Relaxed structures from a DFT study of these cases:
- a 2-atom Nb cluster on monolayer h-BN
- a single Nb adatom on monolayer h-BN
- a 3-atom Nb cluster on monolayer h-BN
- a 4-atom Nb cluster on monolayer h-BN
- a 5-atom Nb cluster on monolayer h-BN
- a 6-atom Nb cluster on monolayer h-BN

They can include metastable forms and reference structures, such as a clean host or a free molecule. Learned potentials proposed many of the starting structures, and made any amorphous part.

A slab (B25N25Nb4, net moment 2 μB), relaxed in rev-vdW-DF2:
54
Lattice="12.5465 0 0 6.2732 10.8656 0 0 0 18.5725" pbc="T T F"
B 0.002 0.005 1.88
B 2.513 0.001 1.876
B 10.035 0.004 1.923
N 1.256 0.725 1.868
N 3.766 0.721 1.913
N 11.292 0.725 1.877
B 1.253 2.171 1.895
B 11.291 2.173 1.88
N 10.037 2.897 1.921
N 12.546 2.897 1.867
B 10.038 4.345 1.932
B 12.541 4.344 1.882
N 11.289 5.07 1.888
N 13.792 5.07 1.927
B 11.288 6.518 1.907
N 10.04 7.245 1.898
B 7.539 8.692 1.93
B 10.04 8.693 1.891
N 6.279 9.422 1.928
N 8.788 9.419 1.87
N 11.293 9.416 1.916
B 11.293 10.864 1.934
B 7.526 0.003 1.982
N 6.273 0.721 1.97
N 8.782 0.726 1.96
B 3.775 2.166 2.007
B 8.783 2.172 1.977
N 2.507 2.892 1.981
B 15.038 4.337 2.028
N 8.787 5.07 2.006
B 8.788 6.525 1.973
B 13.779 6.512 2.043
N 12.54 7.245 1.958
N 7.547 7.254 2.027
B 12.543 8.696 1.97
B 17.564 8.714 1.998
N 13.794 9.422 2.027
N 16.307 9.425 1.966
B 6.268 2.165 2.059
N 5.02 2.871 2.141
N 7.53 2.893 2.066
B 7.547 4.336 2.116
B 15.051 8.713 2.138
N 5.03 7.271 2.182
N 15.02 7.252 2.249
N 3.74 5.047 2.25
N 6.297 5.065 2.309
B 6.303 6.538 2.303
B 5.021 4.312 2.45
B 16.304 6.529 2.451
Nb 3.652 5.03 4.494
Nb 5.081 7.397 4.454
Nb 6.071 5.205 4.57
Nb 15.204 7.23 4.57

A slab (B25N25Nb4), relaxed in PBEsol:
54
Lattice="12.5185 0 0 6.2592 10.8413 0 0 0 18.5311" pbc="T T F"
N 1.252 0.72 1.935
N 3.756 0.72 1.935
N 8.763 5.06 1.939
B 8.763 6.508 1.918
N 7.516 7.232 1.919
N 10.01 7.232 1.919
B 7.514 8.676 1.913
B 10.012 8.676 1.913
N 6.265 9.4 1.931
N 8.763 9.399 1.899
N 11.261 9.4 1.932
B 6.26 10.84 1.939
B 8.763 10.84 1.919
B 11.266 10.84 1.939
B 7.51 -0.001 1.993
B 10.016 0 1.993
N 6.26 0.722 1.969
N 8.763 0.722 1.982
N 11.266 0.722 1.969
B 1.254 2.159 1.997
B 3.754 2.159 1.997
B 6.265 2.164 1.974
B 8.763 2.166 1.961
B 11.261 2.164 1.974
N 5.011 2.886 2.005
N 7.512 2.89 1.96
N 10.014 2.89 1.96
N 12.515 2.886 2.005
B 5.025 4.332 2.012
B 7.516 4.338 1.958
B 10.01 4.338 1.958
B 12.501 4.332 2.012
N 6.268 5.062 1.994
N 11.258 5.062 1.994
B 6.264 6.518 2.001
B 11.262 6.518 2.001
N 15.022 7.23 2.042
B 5.022 8.67 2.014
B 12.504 8.67 2.014
B 15.022 8.673 2.02
N 13.764 9.398 2.031
N 16.28 9.398 2.031
N 2.504 2.873 2.059
N 3.776 5.051 2.119
N 13.75 5.051 2.119
N 5.032 7.241 2.101
N 12.495 7.241 2.101
B 2.504 4.324 2.225
B 3.766 6.514 2.335
B 13.76 6.514 2.335
Nb 15.022 7.433 4.316
Nb 3.711 4.912 4.404
Nb 13.816 4.912 4.404
Nb 15.022 6.189 6.198

A slab (B25N25Nb4), relaxed in rev-vdW-DF2:
54
Lattice="12.5465 0 0 6.2732 10.8656 0 0 0 18.5725" pbc="T T F"
N 1.254 0.722 1.941
N 3.765 0.722 1.941
N 8.783 5.072 1.948
B 8.782 6.523 1.932
N 7.532 7.248 1.934
N 10.033 7.248 1.934
B 7.531 8.695 1.929
B 10.034 8.695 1.929
N 6.278 9.421 1.941
N 8.782 9.42 1.916
N 11.287 9.42 1.941
B 6.274 10.864 1.945
B 8.783 10.864 1.93
B 11.291 10.864 1.945
B 7.527 -0.001 1.987
B 10.038 0 1.987
N 6.273 0.724 1.968
N 8.782 0.724 1.978
N 11.292 0.724 1.968
B 1.257 2.164 1.994
B 3.762 2.164 1.994
B 6.278 2.169 1.974
B 8.783 2.172 1.963
B 11.287 2.169 1.974
N 5.022 2.893 2.002
N 7.529 2.897 1.963
N 10.036 2.897 1.963
N 12.544 2.893 2.002
B 5.035 4.342 2.016
B 7.532 4.347 1.964
B 10.033 4.348 1.964
B 12.53 4.342 2.016
N 6.281 5.073 1.998
N 11.284 5.073 1.998
B 6.277 6.532 2.008
B 11.287 6.532 2.008
B 5.032 8.689 2.014
B 12.533 8.689 2.015
B 15.056 8.693 2.015
N 13.796 9.418 2.023
N 16.315 9.419 2.023
N 2.509 2.881 2.052
N 3.783 5.061 2.142
N 13.782 5.061 2.141
N 15.056 7.249 2.071
N 5.041 7.256 2.101
N 12.524 7.256 2.101
B 2.509 4.332 2.221
B 3.776 6.529 2.337
B 13.789 6.529 2.337
Nb 15.055 7.439 4.39
Nb 3.72 4.934 4.475
Nb 13.845 4.933 4.475
Nb 15.055 6.188 6.307

A slab (B25N25Nb5, net moment 1 μB), relaxed in r2SCAN+rVV10:
55
Lattice="12.4975 0 0 6.2488 10.8232 0 0 0 18.5" pbc="T T F"
N 2.498 2.888 1.843
N 12.499 2.888 1.844
B 2.499 4.326 1.839
B 12.498 4.326 1.839
N 13.747 5.045 1.835
N 1.25 0.726 1.889
B 3.738 2.166 1.945
B 11.259 2.166 1.946
B 13.747 2.167 1.857
B 4.999 4.329 1.883
B 7.498 4.334 1.886
B 9.999 4.33 1.884
N 3.751 5.046 1.857
N 11.246 5.046 1.858
N 6.249 5.051 1.865
N 8.748 5.051 1.864
B 3.749 6.482 1.928
B 6.251 6.491 1.88
B 8.746 6.491 1.879
B 11.248 6.482 1.929
N 5.002 7.211 1.92
N 7.499 7.215 1.89
N 9.995 7.211 1.919
B 7.498 8.658 1.941
B 0.006 0.012 1.967
B 2.494 0.012 1.967
N 3.727 0.737 2.042
N 11.27 0.737 2.041
N 4.996 2.89 1.958
N 7.498 2.894 1.964
N 10.001 2.89 1.96
B 13.747 6.478 1.953
N 12.494 7.191 2.023
N 15.001 7.191 2.023
B 5.023 8.649 2.012
B 9.974 8.649 2.011
N 6.256 9.383 1.979
N 8.741 9.383 1.979
B 6.246 2.185 2.06
B 8.75 2.185 2.061
B 12.475 8.634 2.221
B 15.019 8.634 2.22
N 11.217 9.375 2.177
N 13.747 9.358 2.165
N 16.278 9.375 2.18
B 4.956 0.017 2.349
B 10.041 0.017 2.348
N 6.233 0.758 2.305
N 8.764 0.757 2.304
B 13.747 10.812 2.511
Nb 13.747 9.05 4.35
Nb 11.228 9.445 4.488
Nb 16.261 9.449 4.493
Nb 6.168 0.581 4.568
Nb 8.831 0.586 4.565

A slab (B25N25Nb5, net moment 1 μB), relaxed in r2SCAN+rVV10:
55
Lattice="12.4975 0 0 6.2488 10.8232 0 0 0 18.5" pbc="T T F"
B 2.502 0.002 1.913
B 4.996 0.002 1.895
N 1.252 0.724 1.935
N 3.748 0.722 1.889
N 6.244 0.724 1.897
B 1.251 2.164 1.937
B 3.749 2.162 1.912
B 6.247 2.163 1.904
B 8.746 2.166 1.94
N 2.499 2.882 1.934
N 4.999 2.882 1.914
N 7.499 2.885 1.917
N 9.998 2.886 1.94
B 7.502 4.324 1.937
B 9.999 4.329 1.929
N 8.75 5.05 1.926
N 11.248 5.051 1.94
B 8.755 6.493 1.938
B 11.245 6.495 1.941
N 9.999 7.216 1.918
B 9.999 8.661 1.905
N 8.751 9.382 1.916
N 11.243 9.383 1.898
B 0.011 -0.001 2.015
B 9.995 0.014 2.026
N 8.744 0.724 1.981
N 11.25 0.724 2.02
B 11.249 2.168 1.967
N 12.497 2.886 1.955
B 2.506 4.32 2.013
B 4.994 4.319 1.996
B 12.495 4.327 1.966
N 6.252 5.044 1.984
N 13.746 5.047 2.019
B 6.267 6.483 2.017
B 13.733 6.49 2.025
N 7.506 7.216 1.987
N 12.493 7.218 1.98
B 7.505 8.668 1.999
B 12.493 8.671 1.978
B 13.734 10.821 1.978
N 3.75 5.029 2.093
N 6.268 9.391 2.096
N 13.726 9.393 2.063
N 5.025 7.2 2.203
N 14.978 7.206 2.197
N 16.245 9.402 2.199
B 3.749 6.468 2.35
B 5.021 8.672 2.352
B 14.967 8.676 2.366
Nb 5.077 7.17 4.506
Nb 15.008 7.179 4.512
Nb 16.28 9.386 4.514
Nb 14.768 8.785 6.594
Nb 16.668 7.69 6.775

A slab (B25N25Nb5, net moment 1 μB), relaxed in PBEsol:
55
Lattice="12.5185 0 0 6.2592 10.8413 0 0 0 18.5311" pbc="T T F"
B 13.77 2.171 1.849
N 2.502 2.893 1.844
N 12.52 2.893 1.843
N 1.252 0.728 1.871
B 3.744 2.17 1.948
B 11.278 2.17 1.944
B 2.503 4.333 1.853
B 5.007 4.337 1.893
B 7.511 4.342 1.895
B 10.015 4.337 1.891
B 12.519 4.333 1.852
N 3.757 5.053 1.873
N 6.26 5.059 1.869
N 8.763 5.059 1.869
N 11.265 5.053 1.872
N 13.77 5.051 1.861
B 3.756 6.492 1.947
B 6.261 6.502 1.876
B 8.761 6.502 1.877
B 11.266 6.492 1.948
N 5.011 7.221 1.922
N 7.511 7.228 1.879
N 10.012 7.222 1.924
B 7.511 8.673 1.925
B 2.498 0.013 1.953
B 12.524 0.013 1.95
N 3.731 0.74 2.038
N 11.291 0.74 2.033
N 5.005 2.895 1.97
N 7.511 2.901 1.987
N 10.017 2.895 1.968
B 13.77 6.487 1.989
B 5.033 8.663 2.003
B 9.989 8.663 2.007
N 6.268 9.399 1.962
N 8.755 9.399 1.965
B 6.257 2.192 2.081
B 8.765 2.192 2.079
N 12.514 7.198 2.062
N 15.027 7.199 2.061
N 13.77 9.375 2.144
B 12.493 8.65 2.24
B 15.048 8.65 2.236
N 11.234 9.394 2.155
N 16.306 9.394 2.151
B 4.961 0.017 2.348
B 10.061 0.017 2.342
N 6.243 0.757 2.312
N 8.779 0.757 2.307
B 13.771 10.823 2.5
Nb 13.773 9.042 4.295
Nb 11.251 9.441 4.42
Nb 16.294 9.443 4.416
Nb 6.182 0.549 4.534
Nb 8.846 0.552 4.529

A slab (B25N25Nb5, net moment 1 μB), relaxed in rev-vdW-DF2:
55
Lattice="12.5465 0 0 6.2732 10.8656 0 0 0 18.5725" pbc="T T F"
N 1.255 0.729 1.889
B 13.801 2.176 1.866
N 2.508 2.899 1.859
N 12.548 2.899 1.858
B 2.509 4.343 1.859
B 5.018 4.347 1.894
B 10.037 4.347 1.893
B 12.547 4.343 1.859
B 7.528 4.351 1.893
N 3.766 5.066 1.876
N 6.274 5.071 1.872
N 8.782 5.071 1.871
N 11.29 5.066 1.874
N 13.801 5.063 1.862
B 3.764 6.508 1.945
B 6.275 6.517 1.882
B 8.781 6.517 1.881
B 11.291 6.508 1.944
N 5.021 7.239 1.926
N 7.528 7.244 1.886
N 10.034 7.239 1.925
B 7.528 8.692 1.93
B 0.005 0.011 1.96
B 2.504 0.011 1.96
N 3.742 0.739 2.039
N 11.314 0.739 2.038
B 3.754 2.174 1.951
B 11.302 2.174 1.95
N 5.017 2.901 1.966
N 7.528 2.906 1.979
N 10.039 2.901 1.965
B 13.801 6.503 1.979
N 12.542 7.218 2.047
N 15.06 7.218 2.048
B 5.043 8.683 2.013
B 10.013 8.683 2.011
N 6.28 9.42 1.968
N 8.775 9.42 1.968
B 6.271 2.194 2.072
B 8.784 2.194 2.071
B 12.524 8.668 2.242
B 15.078 8.668 2.243
N 11.26 9.413 2.183
N 13.801 9.396 2.179
N 16.342 9.413 2.184
B 4.975 0.017 2.343
B 10.081 0.017 2.342
N 6.257 0.759 2.315
N 8.799 0.759 2.313
B 13.801 10.853 2.515
Nb 13.801 9.09 4.359
Nb 11.272 9.482 4.489
Nb 16.328 9.485 4.491
Nb 6.187 0.583 4.576
Nb 8.87 0.587 4.574

A slab (B25N25Nb5, net moment 1 μB), relaxed in PBEsol:
55
Lattice="12.5185 0 0 6.2592 10.8413 0 0 0 18.5311" pbc="T T F"
B 2.506 0.002 1.902
B 5.004 0.002 1.887
N 1.254 0.725 1.926
N 3.754 0.724 1.876
N 6.254 0.725 1.894
B 1.253 2.168 1.926
B 3.755 2.166 1.902
B 6.257 2.167 1.895
B 8.761 2.169 1.933
N 2.503 2.888 1.926
N 5.007 2.887 1.907
N 7.511 2.89 1.906
N 10.015 2.89 1.927
N 12.518 2.891 1.943
B 7.515 4.331 1.927
B 10.016 4.336 1.912
N 8.765 5.058 1.911
N 11.267 5.059 1.926
B 8.769 6.504 1.927
B 11.265 6.506 1.933
N 10.016 7.228 1.907
B 10.016 8.676 1.895
N 8.766 9.398 1.907
N 11.262 9.399 1.894
B 0.011 -0.001 2.021
B 10.011 0.015 2.047
N 8.758 0.726 1.99
N 11.269 0.726 2.025
B 11.268 2.172 1.958
B 2.51 4.327 2.021
B 5.002 4.326 2.003
B 12.516 4.334 1.958
N 6.263 5.052 1.987
N 13.769 5.056 2.024
B 6.279 6.494 2.03
B 13.755 6.501 2.046
N 7.52 7.228 1.987
N 12.513 7.231 1.99
B 7.517 8.683 2.003
B 12.514 8.686 1.991
B 13.757 10.839 1.991
N 3.756 5.035 2.118
N 6.281 9.407 2.119
N 13.746 9.41 2.098
N 5.035 7.212 2.224
N 15.002 7.218 2.227
N 16.272 9.418 2.228
B 3.756 6.477 2.39
B 5.032 8.686 2.39
B 14.99 8.691 2.413
Nb 5.09 7.179 4.488
Nb 15.047 7.191 4.502
Nb 16.317 9.392 4.503
Nb 14.819 8.788 6.576
Nb 16.719 7.692 6.745

A slab (B25N25Nb5, net moment 1 μB), relaxed in rev-vdW-DF2:
55
Lattice="12.5465 0 0 6.2732 10.8656 0 0 0 18.5725" pbc="T T F"
B 2.511 0.002 1.921
B 5.016 0.002 1.906
N 1.257 0.727 1.942
N 3.763 0.725 1.9
N 6.269 0.727 1.91
B 1.256 2.173 1.942
B 3.764 2.171 1.921
B 6.272 2.171 1.912
B 8.781 2.174 1.945
N 2.508 2.894 1.941
N 5.018 2.894 1.922
N 7.528 2.897 1.923
N 10.037 2.897 1.944
B 7.532 4.342 1.941
B 10.038 4.346 1.932
N 8.784 5.07 1.929
N 11.292 5.071 1.944
B 8.788 6.519 1.941
B 11.29 6.52 1.945
N 10.038 7.244 1.923
B 10.038 8.695 1.912
N 8.785 9.419 1.923
N 11.287 9.42 1.91
B 0.011 -0.001 2.02
B 10.033 0.014 2.038
N 8.778 0.727 1.989
N 11.294 0.727 2.024
B 11.293 2.176 1.97
N 12.546 2.898 1.958
B 2.515 4.338 2.02
B 5.014 4.337 2.003
B 12.544 4.344 1.97
N 6.277 5.064 1.989
N 13.8 5.068 2.023
B 6.292 6.509 2.027
B 13.787 6.515 2.037
N 7.535 7.244 1.99
N 12.541 7.247 1.989
B 7.534 8.701 2.003
B 12.542 8.704 1.989
B 13.788 10.863 1.989
N 3.765 5.049 2.102
N 6.293 9.427 2.103
N 13.78 9.429 2.08
N 5.045 7.229 2.218
N 15.037 7.234 2.215
N 16.309 9.438 2.216
B 3.765 6.493 2.362
B 5.042 8.705 2.363
B 15.025 8.71 2.378
Nb 5.097 7.197 4.527
Nb 15.076 7.207 4.526
Nb 16.351 9.416 4.527
Nb 14.822 8.825 6.603
Nb 16.735 7.721 6.799

A slab (B25N25Nb6, net moment 2 μB), relaxed in r2SCAN+rVV10:
56
Lattice="12.4975 0 0 6.2488 10.8232 0 0 0 18.5" pbc="T T F"
N 9.998 2.889 1.807
B 7.502 4.332 1.809
B 9.997 4.33 1.788
N 6.251 5.052 1.807
N 8.749 5.051 1.77
N 11.245 5.05 1.813
B 6.251 6.493 1.804
B 8.748 6.489 1.814
N 4.999 7.215 1.841
N 7.499 7.212 1.808
B 9.999 0.007 1.942
N 11.247 0.725 1.924
B 8.757 2.164 1.878
B 11.243 2.176 1.913
N 7.506 2.892 1.878
B 5.008 4.329 1.915
B 12.485 4.327 1.92
N 3.751 5.055 1.919
N 13.744 5.05 1.943
B 3.753 6.494 1.89
B 11.252 6.487 1.891
N 9.997 7.206 1.89
B 5 8.655 1.882
B 7.502 8.651 1.913
N 6.246 9.376 1.908
N 16.252 9.38 1.943
N 8.768 0.732 1.988
B 6.25 2.195 2.008
N 5.013 2.906 2.048
N 12.473 2.901 2.021
B 14.996 4.35 1.994
B 13.742 6.489 1.958
N 12.499 7.193 2.006
N 14.999 7.211 1.953
B 9.973 8.642 2.018
B 15.016 8.648 2.021
B 18.728 10.813 1.98
N 8.738 9.357 2.053
N 1.22 0.713 2.189
N 3.744 0.724 2.247
N 6.268 0.75 2.197
N 2.492 2.916 2.196
N 11.233 9.349 2.206
N 13.772 9.367 2.222
B 7.537 0.017 2.295
B 13.711 2.185 2.33
B 12.503 8.618 2.305
B 3.767 2.191 2.378
B 8.733 10.795 2.375
B 11.257 10.819 2.404
Nb 3.708 0.742 4.447
Nb 1.19 0.808 4.422
Nb 2.394 2.878 4.43
Nb 6.379 0.751 4.463
Nb 11.297 9.265 4.473
Nb 13.63 9.458 4.511

A slab (B25N25Nb6), relaxed in r2SCAN+rVV10:
56
Lattice="12.4975 0 0 6.2488 10.8232 0 0 0 18.5" pbc="T T F"
B 2.499 0 1.875
B 5 -0.001 1.918
N 1.249 0.721 1.882
N 3.75 0.722 1.883
B 1.252 2.163 1.898
B 3.747 2.163 1.899
N 2.499 2.885 1.868
B 2.499 4.329 1.868
N 3.747 5.052 1.873
N 13.75 5.052 1.875
B 13.749 6.494 1.88
B 16.246 6.494 1.879
N 4.997 7.217 1.888
N 12.501 7.218 1.888
N 14.997 7.215 1.876
B 4.999 8.658 1.904
B 7.497 8.662 1.903
B 9.999 8.663 1.904
B 12.497 8.658 1.905
B 14.997 8.653 1.928
N 6.249 9.38 1.897
N 8.749 9.38 1.882
N 11.248 9.38 1.897
N 16.246 9.376 1.949
B 6.248 10.822 1.917
N 6.248 0.717 2.007
N 11.248 0.716 2.004
N 4.995 2.887 1.972
N 12.501 2.887 1.973
B 4.994 4.337 1.959
B 12.502 4.336 1.962
N 6.234 5.06 2.043
N 11.264 5.061 2.049
B 6.24 6.494 1.959
B 8.748 6.51 2.002
B 11.257 6.495 1.962
N 7.496 7.218 1.952
N 10.001 7.218 1.956
N 13.748 9.376 1.951
B 6.238 2.158 2.082
B 11.259 2.158 2.081
B 13.744 10.81 2.089
B 16.249 10.81 2.087
N 8.749 5.075 2.226
N 8.748 0.679 2.319
N 7.461 2.885 2.342
N 10.036 2.884 2.341
B 7.469 4.347 2.339
B 10.028 4.347 2.342
B 8.748 2.147 2.663
Nb 8.754 5.112 4.547
Nb 7.352 2.973 4.663
Nb 10.145 2.968 4.66
Nb 8.743 0.923 4.791
Nb 8.748 4.21 6.865
Nb 8.745 2.01 7.1

A slab (B25N25Nb6, net moment 2 μB), relaxed in r2SCAN+rVV10:
56
Lattice="12.4975 0 0 6.2488 10.8232 0 0 0 18.5" pbc="T T F"
N 8.744 0.719 1.782
N 11.242 0.721 1.808
B 8.742 2.161 1.815
N 9.989 2.887 1.836
B 7.503 4.341 1.842
B 9.996 4.334 1.839
N 8.755 5.053 1.777
B 8.753 6.495 1.802
N 7.506 7.219 1.8
N 10.001 7.214 1.837
B 4.997 8.656 1.847
B 14.995 8.655 1.843
N 13.746 9.377 1.836
N 16.246 9.377 1.797
B 13.747 10.817 1.839
B 16.241 10.819 1.777
N 6.25 0.713 1.944
N 7.5 2.887 1.879
N 6.273 5.065 1.911
N 11.244 5.053 1.913
B 6.262 6.494 1.861
B 11.248 6.496 1.877
N 5.005 7.219 1.897
N 12.495 7.216 1.893
N 14.995 7.217 1.938
B 9.997 8.649 1.944
B 7.509 8.652 1.903
B 12.498 8.655 1.884
N 6.249 9.376 1.891
B 18.729 10.814 1.937
B 6.265 2.155 2.015
B 11.22 2.157 1.955
B 13.739 6.491 1.99
B 16.251 6.516 2.016
N 8.752 9.359 2.032
N 11.249 9.376 1.957
B 12.485 4.355 2.121
B 11.264 10.807 2.085
N 1.227 0.69 2.199
N 13.727 5.067 2.154
N 5.044 2.886 2.273
N 12.439 2.888 2.271
B 5.054 4.367 2.327
N 3.766 5.088 2.263
B 8.744 10.783 2.339
N 3.773 0.69 2.378
N 2.487 2.9 2.362
B 14.988 4.368 2.448
B 13.712 2.152 2.495
B 3.764 2.171 2.573
Nb 1.032 0.505 4.452
Nb 5.225 3.09 4.504
Nb 4.035 5.027 4.525
Nb 3.605 0.792 4.623
Nb 12.344 2.528 4.57
Nb 2.443 2.963 4.573

A slab (B25N25Nb6), relaxed in r2SCAN+rVV10:
56
Lattice="12.4975 0 0 6.2488 10.8232 0 0 0 18.5" pbc="T T F"
B 5.001 0.001 1.909
B 7.493 0.003 1.923
N 3.754 0.724 1.93
N 6.25 0.722 1.903
N 8.746 0.724 1.945
B 3.751 2.164 1.938
B 6.249 2.164 1.921
B 8.748 2.169 1.926
B 11.247 2.169 1.928
N 4.999 2.882 1.936
N 7.499 2.883 1.925
N 9.998 2.887 1.924
N 12.498 2.886 1.926
B 9.999 4.33 1.938
B 12.496 4.33 1.91
N 11.248 5.051 1.902
N 13.746 5.05 1.921
B 11.249 6.495 1.898
B 13.742 6.494 1.909
N 10.004 7.219 1.928
N 12.497 7.216 1.881
N 14.989 7.218 1.949
B 12.494 8.658 1.889
N 11.252 9.383 1.893
N 13.743 9.383 1.918
B 9.992 0.011 2.018
B 12.498 0.006 2.02
N 1.253 0.723 2.019
N 11.246 0.723 1.956
B 1.251 2.167 1.96
N 2.499 2.885 1.953
B 5.005 4.321 2.018
B 7.493 4.323 1.997
B 14.993 4.326 1.969
N 3.745 5.044 2.045
N 8.749 5.049 1.994
B 8.759 6.495 1.986
B 10.003 8.666 1.958
B 14.982 8.656 2.005
B 8.762 10.82 2.002
N 6.249 5.028 2.083
B 16.23 6.491 2.059
N 7.519 7.212 2.133
N 8.769 9.39 2.062
N 6.258 9.4 2.209
N 16.22 9.394 2.188
N 4.969 7.195 2.253
B 7.527 8.661 2.306
B 6.26 6.471 2.367
B 17.486 8.662 2.47
Nb 7.4 7.077 4.508
Nb 5.042 6.998 4.582
Nb 16.275 9.428 4.62
Nb 6.279 9.578 4.559
Nb 17.138 8.793 6.735
Nb 6.808 8.151 6.751

A slab (B25N25Nb6, net moment 2 μB), relaxed in r2SCAN+rVV10:
56
Lattice="12.4975 0 0 6.2488 10.8232 0 0 0 18.5" pbc="T T F"
B 0.001 -0.001 1.946
B 5.002 -0.001 1.921
N 1.249 0.722 1.929
N 3.75 0.722 1.917
B 3.747 2.162 1.949
N 2.499 2.887 1.943
N 3.748 5.052 1.948
B 6.25 6.497 1.948
B 8.75 6.491 1.919
B 11.248 6.497 1.929
B 13.746 6.495 1.943
N 4.999 7.216 1.945
N 7.498 7.215 1.916
N 9.999 7.215 1.905
N 12.498 7.215 1.917
B 7.5 8.658 1.91
B 9.999 8.658 1.899
B 12.495 8.657 1.929
N 6.248 9.38 1.93
N 8.748 9.38 1.894
N 11.248 9.379 1.906
B 8.75 10.822 1.91
N 6.249 0.718 1.968
N 11.247 0.722 2.005
B 1.254 2.162 1.961
N 4.995 2.888 1.993
N 12.5 2.888 2.023
B 2.499 4.33 1.952
B 4.995 4.332 1.975
B 12.5 4.336 1.992
N 6.246 5.052 1.992
N 8.753 5.052 1.966
N 11.252 5.054 1.982
N 13.748 5.051 1.954
B 3.749 6.495 1.952
N 14.997 7.215 1.953
B 5.002 8.657 1.96
B 14.992 8.654 1.99
N 13.746 9.375 1.981
N 16.246 9.378 2.019
B 6.241 2.156 2.084
B 11.257 2.164 2.097
B 7.503 4.34 2.082
B 10.002 4.347 2.11
B 13.734 10.811 2.11
B 16.251 10.817 2.092
N 7.48 2.897 2.241
N 8.746 0.693 2.312
N 10.023 2.902 2.313
B 8.739 2.17 2.59
Nb 7.163 3.083 4.598
Nb 8.974 0.673 4.676
Nb 10.156 2.713 4.676
Nb 6.781 0.972 5.773
Nb 8.806 4.465 5.773
Nb 8.372 2.383 6.929

A slab (B25N25Nb6), relaxed in PBEsol:
56
Lattice="12.5185 0 0 6.2592 10.8413 0 0 0 18.5311" pbc="T T F"
N 8.758 0.72 1.822
N 11.256 0.713 1.8
N 8.769 5.06 1.818
B 8.768 6.504 1.821
N 7.519 7.228 1.812
N 10.017 7.227 1.846
B 5.005 8.669 1.826
B 15.02 8.67 1.834
N 13.769 9.393 1.838
N 16.272 9.39 1.781
B 16.267 10.835 1.78
B 8.761 2.165 1.878
N 10.002 2.891 1.903
B 7.518 4.347 1.903
B 10.013 4.336 1.876
N 11.261 5.064 1.919
B 6.273 6.505 1.882
B 11.266 6.508 1.877
N 5.015 7.231 1.896
N 12.515 7.231 1.881
N 15.022 7.231 1.931
B 7.522 8.664 1.895
B 12.519 8.67 1.885
N 6.259 9.387 1.857
B 13.773 10.835 1.864
B 18.754 10.829 1.887
N 6.263 0.713 1.983
B 11.24 2.151 2.012
N 7.514 2.891 1.951
N 6.287 5.075 1.971
B 13.763 6.505 1.969
B 16.28 6.531 2.019
B 10.011 8.665 1.954
N 8.765 9.373 2.041
N 11.268 9.392 1.974
N 1.224 0.695 2.135
B 6.282 2.154 2.069
B 12.511 4.365 2.089
N 13.753 5.081 2.114
B 11.285 10.823 2.107
N 12.476 2.898 2.176
N 2.495 2.906 2.295
N 5.051 2.892 2.299
N 3.773 5.097 2.258
B 8.746 10.804 2.348
N 3.773 0.694 2.366
B 13.738 2.162 2.398
B 5.06 4.378 2.365
B 15.009 4.379 2.421
B 3.762 2.175 2.545
Nb 0.934 0.52 4.327
Nb 12.368 2.592 4.421
Nb 3.554 0.783 4.548
Nb 2.372 2.967 4.458
Nb 5.175 3.064 4.482
Nb 3.948 5.021 4.475

A slab (B25N25Nb6), relaxed in rev-vdW-DF2:
56
Lattice="12.5465 0 0 6.2732 10.8656 0 0 0 18.5725" pbc="T T F"
N 8.778 0.722 1.814
N 11.284 0.718 1.811
N 8.788 5.072 1.815
B 8.788 6.52 1.827
N 7.535 7.245 1.817
B 5.017 8.69 1.832
B 15.054 8.69 1.842
N 13.8 9.414 1.846
N 16.309 9.413 1.791
B 16.305 10.861 1.784
B 8.78 2.17 1.859
N 7.53 2.897 1.929
N 10.026 2.898 1.88
B 10.035 4.347 1.87
B 7.534 4.357 1.888
N 11.287 5.074 1.923
B 6.286 6.519 1.878
B 11.291 6.522 1.888
N 5.025 7.247 1.893
N 10.039 7.244 1.857
N 12.544 7.245 1.895
N 15.055 7.246 1.933
B 7.538 8.685 1.903
B 12.547 8.689 1.895
N 6.273 9.411 1.869
B 13.803 10.859 1.862
B 18.798 10.854 1.912
N 6.275 0.716 1.975
B 11.265 2.161 1.996
N 6.298 5.085 1.956
B 13.794 6.518 1.978
B 16.316 6.543 2.013
B 10.035 8.685 1.96
N 8.784 9.396 2.044
N 11.293 9.413 1.977
B 6.294 2.161 2.055
B 12.538 4.372 2.1
N 13.783 5.089 2.127
B 11.309 10.848 2.106
N 1.227 0.695 2.181
N 12.499 2.903 2.221
N 2.5 2.91 2.325
N 5.063 2.898 2.304
B 5.07 4.386 2.35
N 3.781 5.108 2.262
B 8.771 10.828 2.349
N 3.783 0.694 2.379
B 13.768 2.166 2.435
B 15.044 4.386 2.426
B 3.775 2.178 2.556
Nb 0.96 0.514 4.41
Nb 12.407 2.586 4.516
Nb 2.402 2.977 4.513
Nb 5.215 3.086 4.521
Nb 3.983 5.044 4.52
Nb 3.59 0.788 4.601
